Relaxed structures from a DFT study of the hcp Ru(0001) / D022 Al3Ti(112) junction

They can include metastable forms and reference structures, such as a clean host or a free molecule. Learned potentials proposed many of the starting structures, and made any amorphous part.

The stack (45 Al, 65 Ru and 15 Ti atoms), relaxed in r2SCAN under constraints:
125
Lattice="7.2819 0 0 2.7637 11.2983 0 0 0 33" pbc="T T F"
Ru 3.136 0.581 6.5
Ru 0.548 1.45 6.5
Ru 5.242 2.319 6.5
Ru 2.654 3.188 6.5
Ru 7.347 4.057 6.5
Ru 4.759 4.926 6.5
Ru 2.171 5.795 6.5
Ru 6.865 6.664 6.5
Ru 4.277 7.533 6.5
Ru 8.97 8.403 6.5
Ru 6.382 9.272 6.5
Ru 3.794 10.141 6.5
Ru 8.488 11.01 6.5
Ru 4.687 0.868 8.631
Ru 2.099 1.737 8.631
Ru 6.793 2.606 8.631
Ru 4.204 3.475 8.631
Ru 1.616 4.344 8.631
Ru 6.31 5.213 8.631
Ru 3.722 6.082 8.631
Ru 8.416 6.952 8.631
Ru 5.828 7.821 8.631
Ru 3.239 8.69 8.631
Ru 7.933 9.559 8.631
Ru 5.345 10.428 8.631
Ru 10.039 11.297 8.631
Ru 3.127 0.582 10.761
Ru 0.565 1.456 10.76
Ru 5.244 2.325 10.761
Ru 2.642 3.183 10.768
Ru 7.36 4.071 10.766
Ru 4.76 4.936 10.764
Ru 2.181 5.792 10.777
Ru 6.875 6.667 10.765
Ru 4.283 7.544 10.759
Ru 8.968 8.401 10.759
Ru 6.387 9.282 10.777
Ru 3.795 10.143 10.776
Ru 8.504 11.006 10.766
Ru 0.017 0.023 12.884
Ru 4.685 0.85 12.854
Ru 2.107 1.728 12.938
Ru 6.833 2.623 12.872
Ru 4.178 3.495 12.859
Ru 1.628 4.349 12.936
Ru 6.303 5.216 12.891
Ru 3.744 6.105 12.874
Ru 8.426 6.928 12.885
Ru 5.855 7.837 12.888
Ru 3.228 8.695 12.904
Ru 7.956 9.563 12.897
Ru 5.329 10.432 12.913
Ru 5.258 2.329 14.815
Ru 3.219 0.553 15.04
Ru 2.688 3.154 15.045
Ru 7.334 4.104 15.037
Ru 4.72 4.914 15.049
Ru 6.885 6.634 14.979
Ru 4.356 7.621 14.957
Ru 8.928 8.36 14.975
Ru 6.411 9.284 15.023
Ru 8.517 11.059 14.993
Ru 0.558 1.519 15.09
Ru 2.274 5.793 15.09
Ru 3.701 10.121 15.071
Al 6.643 7.927 17.142
Al 7.205 0.301 17.16
Al 2.521 1.4 17.237
Ti 5.22 2.251 17.154
Al 7.96 3.199 17.246
Al 3.34 4.304 17.207
Al 6.021 5.142 17.17
Ti 8.535 6.077 17.214
Ti 4.715 9.754 17.222
Al 7.27 10.753 17.178
Al 3.947 6.949 17.268
Al 9.386 8.966 17.291
Al 1.629 0.224 19.5
Al 4.286 1.18 19.493
Al 6.961 2.103 19.482
Ti 2.331 3.065 19.486
Al 4.99 4.004 19.483
Al 7.648 4.933 19.521
Al 3.017 5.891 19.521
Ti 5.697 6.813 19.486
Al 8.332 7.777 19.511
Al 3.722 8.701 19.533
Al 6.376 9.645 19.508
Ti 9.013 10.592 19.502
Ti 3.35 0.077 21.775
Al 5.998 1.02 21.783
Al 1.384 1.957 21.776
Al 4.048 2.897 21.776
Ti 6.697 3.835 21.771
Al 2.069 4.779 21.796
Al 4.742 5.728 21.784
Al 7.402 6.663 21.786
Ti 2.767 7.606 21.782
Al 5.422 8.548 21.795
Al 8.082 9.494 21.788
Al 3.466 10.431 21.79
Ti 0.445 0.863 24.073
Al 3.1 1.802 24.075
Al 5.76 2.746 24.073
Al 1.139 3.689 24.07
Ti 3.794 4.629 24.073
Al 6.448 5.568 24.075
Al 1.827 6.512 24.073
Al 4.488 7.456 24.07
Ti 7.142 8.395 24.073
Al 2.515 9.334 24.075
Al 5.176 10.278 24.073
Al 7.836 11.222 24.07
Al 2.166 0.713 26.357
Ti 4.821 1.653 26.359
Al 7.475 2.592 26.362
Al 2.854 3.536 26.359
Al 5.515 4.479 26.357
Ti 8.169 5.419 26.359
Al 3.542 6.358 26.362
Al 6.203 7.302 26.359
Al 8.863 8.246 26.357
Ti 4.236 9.185 26.359
Al 6.891 10.124 26.362
Al 9.551 11.068 26.359

The stack (45 Al, 65 Ru and 15 Ti atoms), relaxed in r2SCAN under constraints:
125
Lattice="7.2819 0 0 2.7637 11.2983 0 0 0 33" pbc="T T F"
Ru 3.136 0.581 6.5
Ru 0.548 1.45 6.5
Ru 5.242 2.319 6.5
Ru 2.654 3.188 6.5
Ru 7.347 4.057 6.5
Ru 4.759 4.926 6.5
Ru 2.171 5.795 6.5
Ru 6.865 6.664 6.5
Ru 4.277 7.533 6.5
Ru 8.97 8.403 6.5
Ru 6.382 9.272 6.5
Ru 3.794 10.141 6.5
Ru 8.488 11.01 6.5
Ru 4.687 0.868 8.631
Ru 2.099 1.737 8.631
Ru 6.793 2.606 8.631
Ru 4.204 3.475 8.631
Ru 1.616 4.344 8.631
Ru 6.31 5.213 8.631
Ru 3.722 6.082 8.631
Ru 8.416 6.952 8.631
Ru 5.828 7.821 8.631
Ru 3.239 8.69 8.631
Ru 7.933 9.559 8.631
Ru 5.345 10.428 8.631
Ru 10.039 11.297 8.631
Ru 3.124 0.576 10.767
Ru 0.56 1.464 10.765
Ru 5.242 2.329 10.764
Ru 2.663 3.185 10.777
Ru 7.357 4.06 10.765
Ru 4.765 4.937 10.758
Ru 2.167 5.793 10.759
Ru 6.869 6.675 10.777
Ru 4.277 7.536 10.775
Ru 8.986 8.398 10.765
Ru 6.373 9.273 10.761
Ru 3.81 10.147 10.76
Ru 8.49 11.016 10.76
Ru 0.034 0.016 12.87
Ru 4.659 0.889 12.858
Ru 2.111 1.743 12.936
Ru 6.784 2.608 12.891
Ru 4.226 3.498 12.873
Ru 1.626 4.32 12.886
Ru 6.337 5.229 12.887
Ru 3.709 6.088 12.904
Ru 8.438 6.956 12.897
Ru 5.811 7.825 12.913
Ru 3.262 8.715 12.883
Ru 7.93 9.541 12.852
Ru 5.353 10.42 12.938
Ru 8.502 11.02 14.813
Ru 3.169 0.545 15.046
Ru 0.534 1.497 15.035
Ru 5.2 2.306 15.05
Ru 7.365 4.026 14.977
Ru 4.838 5.013 14.956
Ru 2.126 5.753 14.975
Ru 6.891 6.677 15.021
Ru 8.997 8.453 14.992
Ru 6.464 9.245 15.039
Ru 2.755 3.185 15.092
Ru 4.181 7.513 15.071
Ru 3.801 10.21 15.091
Al 7.123 5.319 17.143
Al 1.155 0.589 17.243
Al 3.818 1.697 17.208
Al 6.499 2.532 17.17
Ti 1.731 3.468 17.214
Ti 5.191 7.142 17.221
Al 7.747 8.141 17.176
Al 3.162 8.987 17.159
Al 5.756 10.084 17.236
Ti 8.456 10.937 17.152
Al 4.425 4.337 17.265
Al 2.58 6.354 17.295
Ti 2.808 0.453 19.486
Al 5.468 1.392 19.482
Al 0.843 2.321 19.52
Al 3.494 3.28 19.521
Ti 6.175 4.201 19.484
Al 1.527 5.165 19.512
Al 4.2 6.089 19.533
Al 6.852 7.033 19.508
Ti 2.208 7.98 19.503
Al 4.869 8.91 19.5
Al 7.526 9.866 19.492
Al 2.92 10.789 19.481
Al 4.525 0.284 21.776
Ti 7.175 1.222 21.771
Al 2.547 2.166 21.795
Al 5.219 3.116 21.784
Al 7.88 4.05 21.786
Ti 3.245 4.993 21.783
Al 5.9 5.935 21.794
Al 8.559 6.881 21.789
Al 3.943 7.818 21.79
Ti 6.591 8.763 21.774
Al 9.239 9.706 21.782
Al 4.625 10.643 21.776
Al 6.238 0.133 24.073
Al 1.617 1.076 24.07
Ti 4.271 2.016 24.073
Al 6.926 2.955 24.075
Al 2.305 3.899 24.073
Al 4.965 4.842 24.07
Ti 7.62 5.782 24.073
Al 2.993 6.721 24.075
Al 5.653 7.665 24.073
Al 8.314 8.608 24.07
Ti 3.687 9.548 24.073
Al 6.341 10.487 24.075
Al 3.332 0.923 26.36
Al 5.992 1.866 26.357
Ti 1.365 2.806 26.36
Al 4.02 3.745 26.362
Al 6.68 4.689 26.36
Al 2.059 5.632 26.357
Ti 4.714 6.572 26.36
Al 7.368 7.511 26.362
Al 2.747 8.455 26.36
Al 5.408 9.398 26.357
Ti 8.062 10.338 26.36
Al 3.435 11.277 26.362

The stack (45 Al, 65 Ru and 15 Ti atoms), relaxed in r2SCAN under constraints:
125
Lattice="7.2819 0 0 2.7637 11.2983 0 0 0 33" pbc="T T F"
Ru 3.136 0.581 6.5
Ru 0.548 1.45 6.5
Ru 5.242 2.319 6.5
Ru 2.654 3.188 6.5
Ru 7.347 4.057 6.5
Ru 4.759 4.926 6.5
Ru 2.171 5.795 6.5
Ru 6.865 6.664 6.5
Ru 4.277 7.533 6.5
Ru 8.97 8.403 6.5
Ru 6.382 9.272 6.5
Ru 3.794 10.141 6.5
Ru 8.488 11.01 6.5
Ru 4.687 0.868 8.631
Ru 2.099 1.737 8.631
Ru 6.793 2.606 8.631
Ru 4.204 3.475 8.631
Ru 1.616 4.344 8.631
Ru 6.31 5.213 8.631
Ru 3.722 6.082 8.631
Ru 8.416 6.952 8.631
Ru 5.828 7.821 8.631
Ru 3.239 8.69 8.631
Ru 7.933 9.559 8.631
Ru 5.345 10.428 8.631
Ru 10.039 11.297 8.631
Ru 3.144 0.584 10.771
Ru 0.554 1.459 10.759
Ru 5.238 2.314 10.758
Ru 2.658 3.196 10.776
Ru 7.347 4.058 10.776
Ru 4.774 4.923 10.762
Ru 2.163 5.797 10.758
Ru 6.881 6.67 10.757
Ru 4.278 7.538 10.762
Ru 8.957 8.399 10.772
Ru 6.394 9.287 10.767
Ru 3.794 10.151 10.762
Ru 8.497 11.006 10.776
Ru 0.014 0.021 12.88
Ru 4.696 0.843 12.892
Ru 2.122 1.749 12.896
Ru 6.782 2.609 12.899
Ru 4.229 3.481 12.895
Ru 1.599 4.348 12.91
Ru 6.333 5.239 12.88
Ru 3.717 6.061 12.855
Ru 8.426 6.94 12.934
Ru 5.866 7.835 12.867
Ru 3.217 8.711 12.86
Ru 7.942 9.561 12.94
Ru 5.336 10.429 12.889
Ru 4.295 7.54 14.813
Ru 3.149 0.555 15.023
Ru 0.627 1.539 14.985
Ru 5.204 2.275 14.955
Ru 2.677 3.201 14.98
Ru 4.801 4.971 15.032
Ru 2.241 5.75 15.029
Ru 6.857 6.73 15.03
Ru 3.769 10.119 15.014
Ru 7.258 4.043 15.088
Ru 8.978 8.364 15.099
Ru 6.35 9.297 15.051
Ru 8.597 11.007 15.068
Al 2.943 1.915 17.141
Ti 4.874 0.102 17.216
Ti 1.06 3.787 17.206
Al 3.578 4.686 17.181
Al 6.249 5.541 17.174
Al 1.632 6.653 17.238
Ti 4.375 7.589 17.154
Al 7.068 8.449 17.247
Al 2.374 9.528 17.192
Al 5.086 10.373 17.171
Al 0.232 0.844 17.287
Al 5.678 2.872 17.274
Al 3.219 0.195 19.506
Al 5.879 1.133 19.533
Al 1.263 2.064 19.501
Ti 3.904 3.024 19.481
Al 6.584 3.954 19.516
Al 1.949 4.909 19.521
Al 4.609 5.838 19.48
Ti 7.265 6.773 19.481
Al 2.635 7.733 19.483
Al 5.31 8.656 19.496
Al 7.968 9.618 19.508
Ti 3.351 10.544 19.51
Al 1.52 0.348 21.788
Al 4.178 1.291 21.793
Ti 6.833 2.233 21.78
Al 2.198 3.176 21.782
Al 4.858 4.11 21.782
Al 7.531 5.06 21.794
Ti 2.903 6.004 21.771
Al 5.552 6.941 21.775
Al 8.212 7.88 21.777
Al 3.602 8.819 21.784
Ti 6.25 9.763 21.774
Al 8.9 10.707 21.793
Al 7.085 0.505 24.074
Ti 2.458 1.444 24.072
Al 5.113 2.384 24.069
Al 7.773 3.327 24.072
Al 3.152 4.271 24.074
Ti 5.806 5.211 24.072
Al 8.461 6.15 24.069
Al 3.84 7.094 24.072
Al 6.5 8.037 24.074
Ti 9.155 8.977 24.072
Al 4.528 9.916 24.069
Al 7.188 10.86 24.072
Ti 5.364 0.654 26.359
Al 0.737 1.594 26.356
Al 3.398 2.537 26.359
Al 6.058 3.481 26.361
Ti 1.431 4.421 26.359
Al 4.085 5.36 26.356
Al 6.746 6.304 26.359
Al 2.125 7.247 26.361
Ti 4.779 8.187 26.359
Al 7.434 9.126 26.356
Al 2.813 10.07 26.359
Al 5.473 11.013 26.361

The stack (45 Al, 65 Ru and 15 Ti atoms), relaxed in r2SCAN under constraints:
125
Lattice="7.2819 0 0 2.7637 11.2983 0 0 0 33" pbc="T T F"
Ru 3.136 0.581 6.5
Ru 0.548 1.45 6.5
Ru 5.242 2.319 6.5
Ru 2.654 3.188 6.5
Ru 7.347 4.057 6.5
Ru 4.759 4.926 6.5
Ru 2.171 5.795 6.5
Ru 6.865 6.664 6.5
Ru 4.277 7.533 6.5
Ru 8.97 8.403 6.5
Ru 6.382 9.272 6.5
Ru 3.794 10.141 6.5
Ru 8.488 11.01 6.5
Ru 4.687 0.868 8.631
Ru 2.099 1.737 8.631
Ru 6.793 2.606 8.631
Ru 4.204 3.475 8.631
Ru 1.616 4.344 8.631
Ru 6.31 5.213 8.631
Ru 3.722 6.082 8.631
Ru 8.416 6.952 8.631
Ru 5.828 7.821 8.631
Ru 3.239 8.69 8.631
Ru 7.933 9.559 8.631
Ru 5.345 10.428 8.631
Ru 10.039 11.297 8.631
Ru 3.142 0.585 10.754
Ru 0.55 1.455 10.763
Ru 5.251 2.322 10.763
Ru 2.659 3.196 10.77
Ru 7.356 4.063 10.754
Ru 4.765 4.93 10.758
Ru 2.175 5.797 10.758
Ru 6.878 6.67 10.77
Ru 4.283 7.537 10.755
Ru 8.974 8.404 10.763
Ru 6.39 9.28 10.754
Ru 3.802 10.146 10.767
Ru 8.499 11.016 10.768
Ru 0.011 0.003 12.898
Ru 4.691 0.869 12.893
Ru 2.107 1.749 12.872
Ru 6.811 2.622 12.896
Ru 4.214 3.485 12.898
Ru 1.627 4.372 12.912
Ru 6.319 5.212 12.882
Ru 3.723 6.085 12.863
Ru 8.44 6.944 12.923
Ru 5.838 7.832 12.876
Ru 3.259 8.695 12.885
Ru 7.948 9.561 12.89
Ru 5.354 10.435 12.901
Ru 3.146 0.59 14.998
Ru 0.57 1.455 14.993
Ru 5.266 2.318 15.005
Ru 2.635 3.204 15.024
Ru 7.382 4.088 15.042
Ru 4.768 4.969 14.981
Ru 6.832 6.671 15.014
Ru 4.312 7.515 14.977
Ru 9.001 8.397 14.987
Ru 6.397 9.277 14.986
Ru 8.511 11.008 15.013
Ru 2.262 5.792 15.094
Ru 3.813 10.127 15.065
Al 4.645 0.782 17.027
Al 6.749 2.628 17.047
Ti 4.175 3.533 16.997
Al 7.997 9.504 17.036
Ti 0.066 0.007 17.132
Al 2.068 1.749 17.131
Al 6.176 5.254 17.129
Ti 8.3 6.822 17.105
Al 5.746 7.818 17.091
Al 3.203 8.414 17.078
Al 5.382 10.37 17.105
Al 1.603 4.297 17.166
Ti 3.599 6.01 19.189
Al 2.132 0.254 19.457
Ti 7.598 2.191 19.521
Al 2.87 3.155 19.469
Al 5.513 4.003 19.455
Al 8.19 5.071 19.525
Al 6.292 6.892 19.502
Al 8.944 7.918 19.471
Al 4.356 8.798 19.471
Ti 6.962 9.792 19.459
Al 4.904 1.288 19.559
Al 9.569 10.632 19.648
Ti 3.145 1.447 21.714
Al 3.859 4.279 21.744
Ti 6.514 5.196 21.711
Al 1.887 6.159 21.749
Al 4.53 7.048 21.714
Al 0.514 0.505 21.81
Al 5.821 2.39 21.774
Al 1.202 3.337 21.779
Al 7.21 8.034 21.762
Ti 2.593 8.963 21.757
Al 5.233 9.915 21.762
Al 7.874 10.842 21.799
Ti 6.068 0.661 24.047
Al 1.441 1.601 24.044
Al 4.102 2.544 24.047
Al 6.762 3.488 24.049
Ti 2.135 4.427 24.047
Al 4.79 5.367 24.044
Al 7.45 6.311 24.047
Al 2.829 7.254 24.049
Ti 5.484 8.194 24.047
Al 8.138 9.133 24.044
Al 3.517 10.077 24.047
Al 6.178 11.02 24.049
Al 4.347 0.811 26.331
Al 7.008 1.754 26.334
Al 2.387 2.698 26.336
Ti 5.041 3.637 26.334
Al 7.696 4.577 26.331
Al 3.075 5.521 26.334
Al 5.735 6.464 26.336
Ti 8.39 7.404 26.334
Al 3.763 8.343 26.331
Al 6.423 9.287 26.334
Al 9.084 10.23 26.336
Ti 4.457 11.17 26.334

One of the parted halves (65 Ru atoms), relaxed in r2SCAN with the first 26 atoms held:
65
Lattice="7.2819 0 0 2.7637 11.2983 0 0 0 33" pbc="T T F"
Ru 3.136 0.581 6.5
Ru 0.548 1.45 6.5
Ru 5.242 2.319 6.5
Ru 2.654 3.188 6.5
Ru 7.347 4.057 6.5
Ru 4.759 4.926 6.5
Ru 2.171 5.795 6.5
Ru 6.865 6.664 6.5
Ru 4.277 7.533 6.5
Ru 8.97 8.403 6.5
Ru 6.382 9.272 6.5
Ru 3.794 10.141 6.5
Ru 8.488 11.01 6.5
Ru 4.687 0.868 8.631
Ru 2.099 1.737 8.631
Ru 6.793 2.606 8.631
Ru 4.204 3.475 8.631
Ru 1.616 4.344 8.631
Ru 6.31 5.213 8.631
Ru 3.722 6.082 8.631
Ru 8.416 6.952 8.631
Ru 5.828 7.821 8.631
Ru 3.239 8.69 8.631
Ru 7.933 9.559 8.631
Ru 5.345 10.428 8.631
Ru 10.039 11.297 8.631
Ru 3.14 0.584 10.765
Ru 0.551 1.454 10.765
Ru 5.245 2.323 10.765
Ru 2.657 3.192 10.765
Ru 7.351 4.061 10.765
Ru 4.763 4.93 10.765
Ru 2.175 5.799 10.765
Ru 6.868 6.668 10.765
Ru 4.28 7.537 10.765
Ru 8.974 8.406 10.764
Ru 6.386 9.275 10.764
Ru 3.798 10.144 10.765
Ru 8.491 11.014 10.765
Ru 7.277 0 12.914
Ru 4.69 0.869 12.914
Ru 2.101 1.738 12.914
Ru 6.795 2.607 12.914
Ru 4.207 3.476 12.914
Ru 1.618 4.345 12.914
Ru 6.313 5.214 12.915
Ru 3.724 6.083 12.914
Ru 8.418 6.953 12.915
Ru 5.829 7.821 12.914
Ru 3.242 8.691 12.915
Ru 7.935 9.56 12.914
Ru 5.348 10.429 12.915
Ru 3.152 0.584 14.965
Ru 0.562 1.453 14.965
Ru 5.258 2.322 14.965
Ru 2.668 3.19 14.965
Ru 7.363 4.06 14.965
Ru 4.775 4.929 14.965
Ru 2.185 5.799 14.965
Ru 6.879 6.667 14.965
Ru 4.291 7.536 14.966
Ru 8.987 8.405 14.965
Ru 6.396 9.275 14.965
Ru 3.81 10.144 14.964
Ru 8.501 11.013 14.965

One of the parted halves (45 Al and 15 Ti atoms), relaxed in r2SCAN with the first 24 atoms held:
60
Lattice="7.2819 0 0 2.7637 11.2983 0 0 0 33" pbc="T T F"
Al 7.085 0.505 24.074
Ti 2.458 1.444 24.072
Al 5.113 2.384 24.069
Al 7.773 3.327 24.072
Al 3.152 4.271 24.074
Ti 5.806 5.211 24.072
Al 8.461 6.15 24.069
Al 3.84 7.094 24.072
Al 6.5 8.037 24.074
Ti 9.155 8.977 24.072
Al 4.528 9.916 24.069
Al 7.188 10.86 24.072
Ti 5.364 0.654 26.359
Al 0.737 1.594 26.356
Al 3.398 2.537 26.359
Al 6.058 3.481 26.361
Ti 1.431 4.421 26.359
Al 4.085 5.36 26.356
Al 6.746 6.304 26.359
Al 2.125 7.247 26.361
Ti 4.779 8.187 26.359
Al 7.434 9.126 26.356
Al 2.813 10.07 26.359
Al 5.473 11.013 26.361
Al 2.904 1.817 17.106
Al 6.252 5.584 17.107
Al 2.318 9.348 17.107
Al 0.28 0.998 17.209
Al 5.647 2.806 17.218
Al 3.629 4.764 17.208
Al 1.714 6.572 17.218
Al 6.977 8.529 17.208
Al 5.063 10.338 17.218
Ti 4.968 0.048 17.285
Ti 1.034 3.815 17.285
Ti 4.383 7.581 17.285
Al 3.237 0.191 19.479
Al 5.906 1.154 19.523
Al 1.268 2.087 19.486
Ti 3.918 3.013 19.462
Al 6.586 3.957 19.479
Al 1.973 4.92 19.524
Al 4.616 5.853 19.486
Ti 7.266 6.779 19.462
Al 2.652 7.723 19.479
Al 5.321 8.686 19.523
Al 7.964 9.619 19.486
Ti 3.333 10.545 19.461
Al 1.519 0.353 21.77
Al 4.181 1.289 21.783
Ti 6.835 2.237 21.789
Al 2.203 3.174 21.782
Al 4.868 4.119 21.77
Al 7.529 5.055 21.783
Ti 2.901 6.003 21.789
Al 5.551 6.94 21.782
Al 8.216 7.885 21.77
Al 3.596 8.821 21.783
Ti 6.25 9.769 21.789
Al 8.9 10.706 21.782

One of the parted halves (45 Al and 15 Ti atoms, net moment 0.7 μB), relaxed in r2SCAN with the first 24 atoms held:
60
Lattice="7.2819 0 0 2.7637 11.2983 0 0 0 33" pbc="T T F"
Al 7.085 0.505 24.074
Ti 2.458 1.444 24.072
Al 5.113 2.384 24.069
Al 7.773 3.327 24.072
Al 3.152 4.271 24.074
Ti 5.806 5.211 24.072
Al 8.461 6.15 24.069
Al 3.84 7.094 24.072
Al 6.5 8.037 24.074
Ti 9.155 8.977 24.072
Al 4.528 9.916 24.069
Al 7.188 10.86 24.072
Ti 5.364 0.654 26.359
Al 0.737 1.594 26.356
Al 3.398 2.537 26.359
Al 6.058 3.481 26.361
Ti 1.431 4.421 26.359
Al 4.085 5.36 26.356
Al 6.746 6.304 26.359
Al 2.125 7.247 26.361
Ti 4.779 8.187 26.359
Al 7.434 9.126 26.356
Al 2.813 10.07 26.359
Al 5.473 11.013 26.361
Al 2.9 1.808 17.116
Al 6.249 5.574 17.114
Al 2.314 9.338 17.118
Al 0.283 0.997 17.213
Al 5.647 2.804 17.22
Al 3.632 4.761 17.212
Al 1.713 6.569 17.218
Al 6.98 8.529 17.212
Al 5.062 10.337 17.22
Ti 4.968 0.044 17.283
Ti 1.035 3.81 17.282
Ti 4.384 7.576 17.281
Al 3.237 0.189 19.483
Al 5.905 1.15 19.527
Al 1.267 2.086 19.49
Ti 3.918 3.012 19.463
Al 6.586 3.955 19.482
Al 1.973 4.919 19.524
Al 4.617 5.851 19.49
Ti 7.267 6.777 19.463
Al 2.653 7.72 19.482
Al 5.32 8.682 19.525
Al 7.965 9.617 19.491
Ti 3.333 10.544 19.462
Al 1.518 0.353 21.771
Al 4.18 1.289 21.784
Ti 6.834 2.237 21.79
Al 2.203 3.174 21.783
Al 4.867 4.119 21.771
Al 7.529 5.054 21.783
Ti 2.9 6.003 21.79
Al 5.552 6.94 21.783
Al 8.216 7.885 21.771
Al 3.596 8.821 21.783
Ti 6.249 9.769 21.79
Al 8.9 10.706 21.784
